Relaxed surfaces of AgPAs2 (I-42d)

Miller indices refer to the conventional cell with roughly a = 5.7 Å, c = 10.8 Å. A slab's termination, or an adsorbate's site, needn't be the most stable one. Unless it was free, the lattice is the bulk crystal's, which may come from another functional.

A (102) slab (12 Ag, 24 As and 12 P atoms), relaxed in r2SCAN+rVV10 with the first 24 atoms held:
48
Lattice="5.8588 0 0 0 15.675 0 0 0 25.9512" pbc="T T F"
As 4.394 13.394 10.968
As 4.58 1.499 11.092
P 0 3.458 11.092
Ag 0 7.377 11.092
As 4.208 9.336 11.092
Ag 0 11.295 11.092
P 0 15.214 11.092
As 4.394 5.278 11.215
As 1.465 3.366 12.914
Ag 2.929 1.268 13.037
P 2.929 5.187 13.037
As 1.651 7.146 13.037
P 2.929 9.106 13.037
Ag 2.929 13.024 13.037
As 1.279 14.984 13.037
As 1.465 10.926 13.161
As 4.394 9.014 14.86
Ag 0 2.997 14.983
As 4.208 4.956 14.983
Ag 0 6.916 14.983
P 0 10.834 14.983
As 4.58 12.794 14.983
P 0 14.753 14.983
As 4.394 0.899 15.107
As 4.709 6.036 6.757
As 3.602 13.524 6.919
P 0.231 7.861 7.22
As 4.418 9.46 7.265
Ag 5.422 11.795 7.6
Ag 5.687 14.591 7.713
P 4.969 4.061 7.829
Ag 3.284 5.654 8.898
As 1.048 4.031 9.131
As 1.582 7.574 9.121
P 2.947 9.5 9.133
As 1.618 11.445 9.114
P 2.975 13.415 9.086
Ag 2.737 2.026 9.324
As 1.577 15.323 9.289
As 2.073 2.623 16.506
Ag 2.653 9.657 16.468
Ag 2.475 12.47 16.485
As 1.351 14.75 16.926
P 3.089 4.667 16.96
P 3.118 0.575 17.066
As 1.025 5.665 17.182
As 0.585 10.773 17.179
As 0.159 3.521 17.73

A (001) slab (6 Ag, 12 As and 6 P atoms), relaxed in r2SCAN+rVV10 with the first 8 atoms held:
24
Lattice="5.8588 0 0 0 5.8588 0 0 0 28.7161" pbc="T T F"
As 4.394 1.279 12.406
As 1.465 4.58 12.406
P 0 0 13.707
Ag 2.929 2.929 13.707
As 1.279 1.465 15.009
As 4.58 4.394 15.009
Ag 2.929 0 16.31
P 0 2.929 16.31
As 4.944 2.144 7.268
As 0.925 3.704 7.265
Ag 0.007 5.854 8.326
P 2.933 2.925 8.53
As 1.647 1.432 9.792
As 4.215 4.423 9.789
Ag 0.001 2.929 11.112
P 2.931 5.855 11.099
As 4.405 1.6 17.603
As 1.505 4.184 17.601
P 2.97 2.898 18.915
Ag 5.843 5.849 18.937
As 1.539 1.581 20.23
As 4.035 4.506 20.243
Ag 0.629 3.97 21.01
P 2.433 5.629 21.425

A (114) slab (10 Ag, 20 As and 10 P atoms), relaxed in r2SCAN+rVV10 with the first 16 atoms held:
40
Lattice="8.2856 0 0 4.1428 9.7853 0 0 0 24.4578" pbc="T T F"
As 8.417 8.097 10.506
P 4.143 5.539 10.576
Ag 8.286 5.539 10.576
As 4.011 7.874 10.646
As 1.94 1.45 11.608
As 6.346 1.228 11.748
Ag 6.214 8.678 11.678
P 10.357 8.678 11.678
As 4.274 4.589 12.71
Ag 4.143 2.031 12.78
P 8.286 2.031 12.78
As 8.154 4.366 12.85
As 10.226 7.728 13.812
P 6.214 5.17 13.882
Ag 10.357 5.17 13.882
As 6.346 7.505 13.952
As 6.69 8.3 6.991
As 10.266 9.353 7.136
P 5.385 6.576 7.621
As 8.897 1.837 7.942
Ag 11.11 6.97 7.884
As 4.121 1.659 8.419
Ag 4.665 9.083 8.378
P 8.408 9.137 8.43
Ag 6.654 1.348 9.125
As 6.047 5.182 9.327
P 2.136 2.415 9.509
As 2.214 4.813 9.452
As 8.36 0.975 14.887
As 3.855 0.789 14.981
P 8.302 8.255 15.03
Ag 4.195 8.191 15.109
Ag 6.081 1.831 15.551
As 5.664 4.301 16.007
P 1.95 1.457 16.158
As 1.65 3.765 16.166
P 3.462 5.132 16.248
Ag 7.851 5.383 16.791
As 3.11 7.19 17.199
As 8.979 7.579 17.202

A (116) slab (14 Ag, 28 As and 14 P atoms), relaxed in r2SCAN+rVV10 with the first 24 atoms held:
56
Lattice="8.2856 0 0 0 13.4746 0 0 0 24.4542" pbc="T T F"
P 0 2.011 10.401
Ag 4.143 2.011 10.401
P 2.071 8.749 10.401
Ag 6.214 8.749 10.401
As 4.274 4.546 10.75
As 6.083 11.283 10.75
As 8.154 4.303 10.852
As 2.203 11.041 10.852
Ag 2.071 4.927 12.002
P 6.214 4.927 12.002
Ag 0 11.665 12.002
P 4.143 11.665 12.002
As 0.131 0.725 12.351
As 1.94 7.462 12.351
As 4.011 0.482 12.453
As 6.346 7.22 12.453
P 2.071 1.106 13.602
Ag 6.214 1.106 13.602
P 0 7.844 13.602
Ag 4.143 7.844 13.602
As 6.083 3.641 13.952
As 4.274 10.378 13.952
As 2.203 3.399 14.053
As 8.154 10.136 14.053
As 5.825 5.79 7.231
As 4.532 12.528 7.231
P 1.303 3.263 7.479
P 0.768 10.001 7.479
As 2.25 5.289 7.563
As 8.107 12.026 7.563
Ag 7.076 3.575 7.746
Ag 3.281 10.312 7.746
Ag 8.154 5.991 8.574
Ag 2.202 12.729 8.574
P 4.242 5.813 8.791
P 6.115 12.55 8.791
As 1.946 1.746 9.137
As 0.126 8.484 9.137
As 6.354 1.423 9.167
As 4.003 8.161 9.167
Ag 0.025 4.094 15.213
Ag 2.047 10.831 15.213
P 4.198 3.952 15.261
P 6.159 10.689 15.261
As 4.457 6.267 15.626
As 0.454 6.629 15.608
As 5.9 13.004 15.626
As 1.617 13.367 15.608
P 7.802 0.523 16.437
P 2.555 7.261 16.437
Ag 3.787 0.843 16.548
Ag 6.569 7.58 16.548
As 7.382 2.632 17.149
As 2.974 9.369 17.149
As 4.935 2.959 17.285
As 5.422 9.696 17.285
